Relaxed crystal structures

PtSnS3 (R-3), relaxed in r2SCAN+rVV10:
{"group": "R-3", "cell": {"a": 6.24, "c": 19.769}, "sites": [["Sn", "6c", 0, 0, 0.1234], ["Pt", "6c", 0, 0, 0.332], ["S", "18f", 0.3802, -0.0037, 0.0697]]}

PtSnS3 (Pnma), relaxed in r2SCAN+rVV10:
{"group": "Pnma", "cell": {"a": 8.565, "b": 3.661, "c": 13.192}, "sites": [["Sn", "4c", 0.5009, 0.75, 0.1698], ["Pt", "4c", 0.1607, 0.25, 0.0513], ["S", "4c", 0.994, 0.75, 0.1007], ["S", "4c", 0.3208, 0.75, -0.0034], ["S", "4c", 0.2936, 0.25, 0.2096]]}

RhIrS3 (Pca21), relaxed in r2SCAN+rVV10:
{"group": "Pca2_1", "cell": {"a": 5.999, "b": 8.485, "c": 6.145}, "sites": [["Rh", "4a", 0.0011, 0.8576, 0.0338], ["Ir", "4a", 0.0009, 0.6428, 0.471], ["S", "4a", 0.1417, 0.9003, 0.3938], ["S", "4a", 0.1399, 0.5981, 0.1088], ["S", "4a", 0.7031, 0.7506, 0.2531]]}

RhIrS3 (R-3), relaxed in r2SCAN+rVV10:
{"group": "R-3", "cell": {"a": 5.98, "c": 15.72}, "sites": [["Rh", "6c", 0, 0, 0.3513], ["Ir", "6c", 0, 0, 0.1493], ["S", "18f", 0.2998, 0.0019, 0.2498]]}

NiPdS3 (P-1), relaxed in r2SCAN+rVV10:
{"group": "P-1", "cell": {"a": 5.557, "b": 6.074, "c": 5.769, "alpha": 93.69, "beta": 90.05, "gamma": 92.03}, "sites": [["Ni", "1a", 0, 0, 0], ["Ni", "1e", 0.5, 0.5, 0], ["Pd", "1d", 0.5, 0, 0], ["Pd", "1c", 0, 0.5, 0], ["S", "2i", 0.2506, 0.2616, 0.1837], ["S", "2i", 0.4424, 0.7542, 0.2838], ["S", "2i", 0.0602, 0.7803, 0.2836]]}

PdPtS3 (P-1), relaxed in r2SCAN+rVV10:
{"group": "P-1", "cell": {"a": 5.715, "b": 6.333, "c": 5.774, "alpha": 96.14, "beta": 89.97, "gamma": 91.63}, "sites": [["Pt", "1a", 0, 0, 0], ["Pt", "1e", 0.5, 0.5, 0], ["Pd", "1d", 0.5, 0, 0], ["Pd", "1c", 0, 0.5, 0], ["S", "2i", 0.2501, 0.2696, 0.1943], ["S", "2i", 0.4378, 0.7753, 0.2896], ["S", "2i", 0.0638, 0.7808, 0.2896]]}

CdPtS3 (R-3), relaxed in r2SCAN:
{"group": "R-3", "cell": {"a": 6.335, "c": 17.19}, "sites": [["Cd", "6c", 0, 0, 0.117], ["Pt", "6c", 0, 0, 0.3387], ["S", "18f", 0.3912, 0.0146, 0.0787]]}

InRhS3 (I41/amd), relaxed in r2SCAN:
{"group": "I4_1/amd", "origin": 2, "cell": {"a": 7.446, "c": 30.153}, "sites": [["In", "8e", 0, 0.25, 0.2029], ["In", "8c", 0, 0, 0], ["Rh", "16h", 0, 0.9961, 0.3337], ["S", "16h", 0, 0.991, 0.255], ["S", "16h", 0, 0.0473, 0.0852], ["S", "16h", 0, 0.0389, 0.4111]]}

IrSbS3 (Pnma), relaxed in r2SCAN:
{"group": "Pnma", "cell": {"a": 8.777, "b": 3.683, "c": 12.46}, "sites": [["Sb", "4c", 0.4926, 0.75, 0.1738], ["Ir", "4c", 0.1655, 0.25, 0.0489], ["S", "4c", 1.0059, 0.75, 0.1], ["S", "4c", 0.3247, 0.75, 0.9972], ["S", "4c", 0.3005, 0.25, 0.2107]]}

RaZrS3 (Pnma), relaxed in r2SCAN+rVV10:
{"group": "Pnma", "cell": {"a": 7.098, "b": 10.046, "c": 7.158}, "sites": [["Ra", "4c", 0.0149, 0.25, 0.498], ["Zr", "4a", 0, 0, 0], ["S", "4c", 0.4992, 0.25, 0.5455], ["S", "8d", 0.2326, 0.5236, 0.7329]]}

PbZrS3 (Pnma), relaxed in r2SCAN+rVV10:
{"group": "Pnma", "cell": {"a": 7.079, "b": 9.741, "c": 6.726}, "sites": [["Pb", "4c", 0.0709, 0.25, 0.4793], ["Zr", "4a", 0, 0, 0], ["S", "4c", 0.4786, 0.25, 0.6094], ["S", "8d", 0.194, 0.5533, 0.6885]]}
